Relaxed surfaces of USeVAsO11 (P-1)

Miller indices refer to the conventional cell with roughly a = 6.3 Å, b = 7.2 Å, c = 11.0 Å, alpha = 93.4°, beta = 99.2°, gamma = 78.5°. A slab's termination, or an adsorbate's site, needn't be the most stable one. Unless it was free, the lattice is the bulk crystal's, which may come from another functional.

A (110) slab (6 As, 66 O, 6 Se, 6 U and 6 V atoms), relaxed in r2SCAN+D4 with the first 32 atoms held:
90
Lattice="8.5816 0 0 0.7299 10.9453 0 0 0 30.867" pbc="T T F"
O 8.815 10.767 12.844
O 4.061 8.048 12.89
As 4.631 2.632 13.613
O 7.612 5.272 13.803
O 2.463 6.19 13.927
O 5.302 4.125 14.044
O 5.461 1.354 14.25
O 3.036 2.671 14.225
O 2.282 9.677 14.254
Se 1.027 10.698 14.262
O 0.904 1.305 14.594
O 5.661 9.558 14.563
O 5.395 6.564 14.972
U 3.051 7.42 15.036
V 6.261 5.246 15.153
O 0.748 7.654 15.409
O 8.546 10.392 15.458
V 2.303 1.854 15.714
U 6.243 10.626 15.831
O 3.169 0.536 15.895
O 7.66 5.796 16.273
O 3.633 8.488 16.304
O 5.527 4.429 16.642
O 3.103 5.746 16.617
Se 8.267 7.348 16.606
O 7.012 8.369 16.613
O 3.262 2.975 16.823
O 6.101 0.91 16.94
O 0.952 1.829 17.064
As 3.933 4.469 17.254
O 9.061 7.279 18.023
O 5.232 9.998 17.977
O 3.726 1.303 7.233
O 2.486 7.356 8.164
O 6.62 7.579 8.599
Se 4.149 0.772 8.664
O 5.982 10.506 8.676
O 0.927 5.146 8.83
V 1.623 6.789 9.342
O 4.982 2.119 9.438
O 7.08 3.801 9.382
O 9.109 10.817 9.574
O 2.915 0.408 9.682
O 9.019 7.9 9.672
As 8.692 4.036 9.798
O 0.968 2.637 9.88
U 6.89 8.687 9.933
O 4.611 8.437 10.293
V 5.971 2.883 10.703
U 0.838 0.558 10.837
O 2.676 6.772 10.908
O 7.146 1.955 11.253
O 2.306 9.349 11.315
O 6.993 9.816 11.274
O 8.746 4.813 11.392
Se 3.451 8.195 11.4
O 6.033 4.541 11.58
O 7.086 7.059 11.685
O 4.564 2.545 11.934
O 1.845 1.209 12.114
As 7.31 5.5 12.142
As 1.254 1.6 18.725
O 6.719 5.891 18.754
O 4 4.556 18.933
O 1.478 0.041 19.182
O 2.531 2.56 19.287
O 8.4 2.288 19.475
Se 5.842 9.851 19.467
O 1.418 5.145 19.614
O 2.301 8.23 19.593
O 6.988 8.697 19.552
O 5.888 0.328 19.959
U 7.726 6.543 20.03
V 2.593 4.217 20.164
O 4.683 9.609 20.574
U 2.403 9.359 20.934
O 7.596 4.463 20.988
As 8.453 3.065 21.069
O 5.649 6.693 21.185
O 8.857 10.146 21.195
O 8.767 7.228 21.293
O 3.582 4.982 21.43
V 6.941 0.312 21.525
O 1.484 3.3 21.485
O 7.637 1.954 22.037
Se 4.415 6.329 22.203
O 3.312 7.54 22.191
O 2.674 10.467 22.268
O 6.808 10.689 22.703
O 4.838 5.798 23.634
